Relaxed surfaces of Pd3Te2 (P21/m)

Miller indices refer to the conventional cell with roughly a = 8.1 Å, b = 4.1 Å, c = 6.4 Å, beta = 91.0°. A slab's termination, or an adsorbate's site, needn't be the most stable one. Unless it was free, the lattice is the bulk crystal's, which may come from another functional.

A (001) slab (12 Pd and 8 Te atoms), relaxed in r2SCAN:
20
Lattice="4.0555 0 0 0 8.1311 0 0 0 24.7295" pbc="T T F"
Te 3.042 0.533 7.186
Te 3.042 4.961 7.296
Pd 1.014 6.77 7.302
Pd 3.042 2.831 8.832
Pd 1.014 0.893 8.963
Pd 1.014 4.757 9.293
Pd 3.042 6.778 9.3
Te 1.014 2.735 10.891
Pd 3.042 0.901 11.035
Te 1.014 6.959 11.021
Te 3.042 0.475 13.708
Pd 1.014 6.534 13.694
Te 3.042 4.699 13.838
Pd 1.014 0.656 15.43
Pd 3.042 2.678 15.437
Pd 3.042 6.541 15.767
Pd 1.014 4.604 15.898
Pd 3.042 0.665 17.427
Te 1.014 2.474 17.434
Te 1.014 6.902 17.544

A (001) slab with H added as an adsorbate (1 H, 24 Pd and 16 Te atoms), relaxed in r2SCAN with the first 20 atoms held:
41
Lattice="8.1111 0 0 0 8.1311 0 0 0 24.7295" pbc="T T F"
Te 3.042 0.533 5.936
Te 7.097 0.533 5.936
Te 3.042 4.961 6.046
Te 7.097 4.961 6.046
Pd 1.014 6.77 6.052
Pd 5.069 6.77 6.052
Pd 3.042 2.831 7.582
Pd 7.097 2.831 7.582
Pd 1.014 0.893 7.713
Pd 5.069 0.893 7.713
Pd 1.014 4.757 8.043
Pd 5.069 4.757 8.043
Pd 3.042 6.778 8.05
Pd 7.097 6.778 8.05
Te 1.014 2.735 9.641
Te 5.069 2.735 9.641
Pd 3.042 0.901 9.785
Pd 7.097 0.901 9.785
Te 1.014 6.959 9.771
Te 5.069 6.959 9.771
Te 3.056 0.408 12.435
Te 7.11 0.686 12.446
Te 7.11 4.822 12.363
Te 3.053 4.545 12.487
Pd 1.229 6.448 12.459
Pd 4.878 6.448 12.459
Pd 7.118 2.784 13.974
Pd 1.077 0.783 14.122
Pd 5.036 0.791 14.122
Pd 7.109 6.781 14.168
Pd 3.055 2.983 14.524
Pd 3.056 6.196 14.607
Pd 0.628 4.695 14.999
Pd 5.486 4.691 14.997
H 7.112 4.552 15.544
Pd 7.112 0.763 16.041
Pd 3.057 0.624 16.089
Te 5.103 7.028 16.248
Te 1.06 2.464 16.327
Te 5.053 2.463 16.329
Te 1.012 7.027 16.254

A (001) slab with H added as an adsorbate (1 H, 24 Pd and 16 Te atoms), relaxed in r2SCAN with the first 20 atoms held:
41
Lattice="8.1111 0 0 0 8.1311 0 0 0 24.7295" pbc="T T F"
Te 3.042 0.533 5.936
Te 7.097 0.533 5.936
Te 3.042 4.961 6.046
Te 7.097 4.961 6.046
Pd 1.014 6.77 6.052
Pd 5.069 6.77 6.052
Pd 3.042 2.831 7.582
Pd 7.097 2.831 7.582
Pd 1.014 0.893 7.713
Pd 5.069 0.893 7.713
Pd 1.014 4.757 8.043
Pd 5.069 4.757 8.043
Pd 3.042 6.778 8.05
Pd 7.097 6.778 8.05
Te 1.014 2.735 9.641
Te 5.069 2.735 9.641
Pd 3.042 0.901 9.785
Pd 7.097 0.901 9.785
Te 1.014 6.959 9.771
Te 5.069 6.959 9.771
Pd 1.031 6.519 12.44
Pd 5.052 6.519 12.44
Te 3.042 0.445 12.471
Te 7.097 0.409 12.458
Te 3.042 4.663 12.572
Te 7.097 4.659 12.579
Pd 1.045 0.575 14.211
Pd 5.038 0.575 14.211
Pd 3.042 2.627 14.204
Pd 7.097 2.605 14.155
Pd 7.097 6.483 14.529
Pd 1.001 4.545 14.563
Pd 5.082 4.545 14.563
Pd 3.042 6.459 14.583
Te 1.001 2.432 16.137
Te 5.082 2.432 16.137
Pd 7.097 0.605 16.163
Te 1.014 6.853 16.31
Te 5.069 6.853 16.31
Pd 3.042 0.622 16.36
H 3.042 0.655 17.928

A (001) slab with CO added as an adsorbate (1 C, 1 O, 24 Pd and 16 Te atoms), relaxed in r2SCAN with the first 20 atoms held:
42
Lattice="8.1111 0 0 0 8.1311 0 0 0 24.7295" pbc="T T F"
Te 3.042 0.533 5.936
Te 7.097 0.533 5.936
Te 3.042 4.961 6.046
Te 7.097 4.961 6.046
Pd 1.014 6.77 6.052
Pd 5.069 6.77 6.052
Pd 3.042 2.831 7.582
Pd 7.097 2.831 7.582
Pd 1.014 0.893 7.713
Pd 5.069 0.893 7.713
Pd 1.014 4.757 8.043
Pd 5.069 4.757 8.043
Pd 3.042 6.778 8.05
Pd 7.097 6.778 8.05
Te 1.014 2.735 9.641
Te 5.069 2.735 9.641
Pd 3.042 0.901 9.785
Pd 7.097 0.901 9.785
Te 1.014 6.959 9.771
Te 5.069 6.959 9.771
Pd 1.003 6.521 12.431
Pd 5.08 6.521 12.431
Te 3.042 0.377 12.478
Te 7.097 0.387 12.46
Te 3.042 4.605 12.453
Te 7.097 4.637 12.622
Pd 3.042 2.553 14.093
Pd 0.91 0.472 14.299
Pd 5.173 0.472 14.299
Pd 7.097 2.575 14.3
Pd 1.026 4.52 14.441
Pd 5.057 4.52 14.441
Pd 3.042 6.429 14.469
Pd 7.097 6.382 14.779
Te 1.078 2.451 16.059
Te 5.005 2.451 16.059
Pd 3.042 0.585 16.162
Te 1.123 6.728 16.309
Te 4.96 6.728 16.309
Pd 7.097 0.61 16.546
C 7.097 0.617 18.465
O 7.097 0.652 19.603

A (001) slab (24 Pd and 16 Te atoms), relaxed in r2SCAN with the first 20 atoms held:
40
Lattice="8.1111 0 0 0 8.1311 0 0 0 24.7295" pbc="T T F"
Te 3.042 0.533 5.936
Te 7.097 0.533 5.936
Te 3.042 4.961 6.046
Te 7.097 4.961 6.046
Pd 1.014 6.77 6.052
Pd 5.069 6.77 6.052
Pd 3.042 2.831 7.582
Pd 7.097 2.831 7.582
Pd 1.014 0.893 7.713
Pd 5.069 0.893 7.713
Pd 1.014 4.757 8.043
Pd 5.069 4.757 8.043
Pd 3.042 6.778 8.05
Pd 7.097 6.778 8.05
Te 1.014 2.735 9.641
Te 5.069 2.735 9.641
Pd 3.042 0.901 9.785
Pd 7.097 0.901 9.785
Te 1.014 6.959 9.771
Te 5.069 6.959 9.771
Pd 1.009 6.509 12.446
Pd 5.074 6.509 12.446
Te 7.097 0.433 12.454
Te 3.042 0.463 12.455
Te 3.042 4.68 12.569
Te 7.097 4.667 12.587
Pd 1.015 0.603 14.188
Pd 5.069 0.603 14.188
Pd 7.097 2.636 14.176
Pd 3.042 2.653 14.168
Pd 3.042 6.499 14.529
Pd 7.097 6.498 14.542
Pd 1.013 4.572 14.638
Pd 5.07 4.572 14.638
Pd 3.042 0.644 16.176
Pd 7.097 0.637 16.183
Te 1.012 2.439 16.165
Te 5.071 2.439 16.165
Te 1.017 6.87 16.303
Te 5.066 6.87 16.303
